Relaxed structures: P21/c ZrO2(110) on I41/amd NbBO4(110)

2 cells of ZrO2(110) on 3 of NbBO4(110), with [001] along [1-1-1]; the film is strained by −2.6% and −4.2% in the plane and +2.6% along its normal. The learned potential PET-MAD placed the film on the substrate, for up to three pairs of terminations. DFT then relaxed up to 6 Å on each side of the interface, with the rest of the substrate held and the rest of the film rigid, and the same atoms of each slab alone.

The strained slab of P21/c ZrO2(110) alone (80 O and 40 Zr atoms), relaxed in r2SCAN+rVV10:
120
Lattice="5.1801 0 0 -1.6576 13.9553 0 0 0 30.24" pbc="T T F"
O 0.592 5.41 6.572
O 3.122 5.374 6.64
O -0.518 12.638 6.605
O 1.976 12.557 6.631
O 3.269 2.249 6.726
O -0.818 9.796 6.72
Zr 1.869 7.014 6.941
Zr 2.41 0.297 6.983
O 0.788 1.998 7.032
O 1.789 9.051 6.984
Zr 1.896 3.754 7.096
Zr 0.786 10.914 7.072
O 3.58 7.394 8.003
O 3.966 0.355 8.33
Zr 4.472 5.589 8.29
Zr 3.429 12.649 8.265
Zr 4.526 2.241 8.497
Zr 3.535 9.363 8.468
O 1.514 0.016 8.706
O 1.019 6.796 8.687
O 2.208 10.977 8.735
O 3.207 3.906 8.762
O 0.659 3.973 8.778
O -0.307 11.053 8.863
O -0.405 8.896 10.233
O 3.049 1.792 10.325
O 0.43 1.937 10.305
O 2.216 8.767 10.279
O 4.335 6.088 10.362
O 3.466 13.066 10.427
Zr 1.855 3.497 10.539
Zr 0.982 10.492 10.517
Zr 1.724 0.206 10.746
Zr 0.916 7.205 10.732
O 1.761 5.426 11.123
O 0.908 12.396 11.132
O 3.645 3.819 11.644
O 2.816 10.797 11.644
Zr 4.432 2.036 12.114
Zr 3.604 9.014 12.114
Zr 3.547 5.707 12.311
Zr 2.718 12.684 12.311
O 1.074 3.093 12.43
O 0.245 10.071 12.43
O 0.575 0.355 12.542
O 3.124 0.458 12.522
O -0.254 7.333 12.542
O 2.296 7.435 12.522
O 2.255 5.179 14.021
O -0.374 5.282 14
O 1.427 12.157 14.021
O -1.203 12.26 14
O 4.307 2.543 14.113
O 3.478 9.521 14.113
Zr 1.005 6.908 14.23
Zr 0.176 13.885 14.23
Zr 0.948 3.6 14.428
Zr 0.12 10.578 14.428
O 1.735 1.818 14.898
O 0.906 8.795 14.898
O 3.655 0.231 15.378
O 2.826 7.209 15.378
Zr 3.614 5.426 15.847
Zr 2.785 12.403 15.847
Zr 3.557 2.119 16.044
Zr 2.728 9.096 16.044
O 0.255 6.483 16.163
O -0.574 13.46 16.163
O -0.244 3.745 16.275
O 2.306 3.848 16.255
O -1.073 10.723 16.275
O 1.477 10.825 16.255
O 4.816 1.694 17.733
O 3.987 8.672 17.733
O 2.266 1.591 17.754
O 3.488 5.933 17.846
O 1.437 8.569 17.754
O 2.659 12.911 17.846
Zr 1.015 3.32 17.963
Zr 0.186 10.297 17.963
Zr 0.959 0.012 18.161
Zr 0.13 6.99 18.161
O 0.916 5.207 18.631
O 0.087 12.185 18.631
O 2.767 3.584 19.2
O 1.939 10.562 19.2
Zr 3.666 1.827 19.537
Zr 2.837 8.805 19.537
Zr 2.728 5.524 19.742
Zr 1.899 12.502 19.742
O 0.199 2.978 19.862
O -0.63 9.956 19.862
O 4.976 0.121 19.987
O 2.357 0.249 19.961
O 4.148 7.098 19.987
O 1.528 7.227 19.961
O 3.963 5.009 21.459
O 1.421 5.101 21.549
O 3.134 11.987 21.459
O 0.592 12.079 21.549
O 3.829 2.017 21.633
O 3 8.994 21.633
Zr 0.095 6.752 21.803
Zr -0.734 13.729 21.803
O 1.336 1.732 21.966
Zr 0.198 3.401 21.999
O 0.507 8.709 21.966
Zr -0.631 10.379 21.999
Zr 2.786 5.22 23.174
Zr 1.958 12.198 23.174
Zr 2.84 1.891 23.318
O 3.995 6.84 23.338
Zr 2.011 8.868 23.318
O 3.166 13.818 23.338
O 1.48 6.854 23.502
O 0.651 13.831 23.502
O 1.607 3.518 23.655
O 4.108 3.571 23.669
O 0.778 10.496 23.655
O 3.279 10.549 23.669
